Relaxed structures: Fm-3m Cu(111) on P41212 SiO2(101)

8 cells of Cu(111) on 1 of SiO2(101), with [10-1] along [010]; the film is strained by −1.9% and −3.3% in the plane and +1.7% along its normal. The learned potential PET-MAD placed the film on the substrate, for up to three pairs of terminations. DFT then relaxed up to 6 Å on each side of the interface, with the rest of the substrate held and the rest of the film rigid, and the same atoms of each slab alone.

The interface (Cu48O40Si20), relaxed in r2SCAN+rVV10:
108
Lattice="4.9536 0 0 0 8.4577 0 0 0 44.8" pbc="T T F"
O 3.907 5.023 6.665
O 3.921 7.579 7.819
Si 4.208 5.911 7.881
O 0.823 5.942 8.421
O 2.117 0.856 8.631
O 4.556 1.629 8.631
Si 1.109 2.041 8.738
Si 3.637 0.254 8.867
O 1.571 3.469 9.084
O 3.326 5.465 9.242
Si 1.78 5.123 9.375
O 3.789 8.297 10.409
O 1.321 5.317 10.9
Si 3.987 0.318 11.947
O 3.653 1.9 11.949
O 0.569 0.077 12.378
Si 0.964 4.868 12.389
O 4.385 4.381 12.482
Si 3.441 3.158 12.948
O 1.908 3.646 12.855
O 3.046 7.95 12.959
O 1.174 6.131 13.368
Si 1.513 7.708 13.393
O 3.779 2.687 14.454
O 1.302 8.242 14.899
Si 3.989 3.22 15.96
O 3.651 4.797 15.984
O 0.569 2.978 16.393
Si 0.964 7.77 16.404
O 4.385 7.282 16.497
O 1.908 6.547 16.87
O 3.046 2.393 16.974
Si 3.441 6.06 16.963
O 1.174 0.575 17.383
Si 1.513 2.152 17.408
O 3.779 5.588 18.469
O 1.302 2.685 18.914
Si 3.989 6.121 19.975
O 3.651 7.698 19.999
Si 0.964 2.213 20.419
O 0.569 5.88 20.409
O 4.385 1.726 20.512
O 1.908 0.991 20.885
Si 3.441 0.503 20.979
O 3.046 5.295 20.989
O 1.175 3.467 21.387
Si 1.511 5.038 21.428
O 3.792 0.135 22.488
O 1.288 5.441 22.974
Si 4.259 0.243 24.016
O 0.854 8.23 24.045
Si 1.142 4.739 24.433
O 4.035 1.689 24.687
O 2.162 3.513 24.661
O 4.603 4.227 24.705
O 3.357 7.607 24.802
Si 1.788 7.552 25.176
Si 3.596 3.118 25.383
O 1.436 5.982 25.459
O 1.511 8.354 26.541
Cu 2.804 3.512 27.653
Cu 1.507 1.471 27.798
Cu 0.245 3.529 27.767
Cu 1.507 5.598 27.84
Cu 3.979 1.453 27.874
Cu 3.978 5.621 27.884
Cu 0.217 7.728 27.941
Cu 2.78 7.733 27.982
Cu 1.508 2.861 29.824
Cu 0.263 0.76 29.926
Cu 2.738 0.762 29.947
Cu 3.976 2.872 29.937
Cu 0.267 4.965 29.906
Cu 2.733 4.96 29.894
Cu 1.495 7.076 29.982
Cu 3.979 7.086 29.958
Cu 1.494 0.118 32.023
Cu 3.974 0.116 32.035
Cu 0.264 2.232 32.003
Cu 2.729 2.234 32.006
Cu 1.496 4.338 31.99
Cu 3.973 4.346 31.997
Cu 0.253 6.447 32.031
Cu 2.739 6.448 32.027
Cu 1.494 1.548 34.112
Cu 3.971 1.548 34.112
Cu 0.256 3.662 34.112
Cu 2.733 3.662 34.112
Cu 1.494 5.777 34.112
Cu 3.971 5.777 34.112
Cu 0.256 7.891 34.112
Cu 2.733 7.891 34.112
Cu 0.253 0.858 36.172
Cu 2.73 0.858 36.172
Cu 1.491 2.972 36.172
Cu 3.968 2.972 36.172
Cu 0.253 5.087 36.172
Cu 2.73 5.087 36.172
Cu 1.491 7.201 36.172
Cu 3.968 7.201 36.172
Cu 1.493 0.162 38.237
Cu 3.969 0.162 38.237
Cu 0.254 2.277 38.237
Cu 2.731 2.277 38.237
Cu 1.493 4.391 38.237
Cu 3.969 4.391 38.237
Cu 0.254 6.505 38.237
Cu 2.731 6.505 38.237

The strained slab of Fm-3m Cu(111) alone (Cu48), relaxed in r2SCAN+rVV10:
48
Lattice="4.9536 0 0 0 8.4577 0 0 0 24" pbc="T T F"
Cu 1.482 1.396 6.772
Cu 3.959 1.396 6.772
Cu 0.244 3.51 6.772
Cu 2.721 3.51 6.772
Cu 1.482 5.625 6.772
Cu 3.959 5.625 6.772
Cu 0.244 7.739 6.772
Cu 2.721 7.739 6.772
Cu 0.243 0.726 8.852
Cu 2.72 0.726 8.852
Cu 1.482 2.84 8.852
Cu 3.959 2.84 8.852
Cu 0.243 4.955 8.852
Cu 2.72 4.955 8.852
Cu 1.482 7.069 8.852
Cu 3.959 7.069 8.852
Cu 1.481 0.083 10.939
Cu 3.958 0.083 10.939
Cu 0.243 2.197 10.939
Cu 2.72 2.197 10.939
Cu 1.481 4.312 10.939
Cu 3.958 4.312 10.939
Cu 0.243 6.426 10.939
Cu 2.72 6.426 10.939
Cu 1.48 1.501 13.033
Cu 3.957 1.501 13.033
Cu 0.242 3.616 13.033
Cu 2.719 3.616 13.033
Cu 1.48 5.73 13.033
Cu 3.957 5.73 13.033
Cu 0.242 7.845 13.033
Cu 2.719 7.845 13.033
Cu 0.239 0.811 15.093
Cu 2.715 0.811 15.093
Cu 1.477 2.926 15.093
Cu 3.954 2.926 15.093
Cu 0.239 5.04 15.093
Cu 2.715 5.04 15.093
Cu 1.477 7.155 15.093
Cu 3.954 7.155 15.093
Cu 1.478 0.116 17.158
Cu 3.955 0.116 17.158
Cu 0.24 2.23 17.158
Cu 2.717 2.23 17.158
Cu 1.478 4.345 17.158
Cu 3.955 4.345 17.158
Cu 0.24 6.459 17.158
Cu 2.717 6.459 17.158
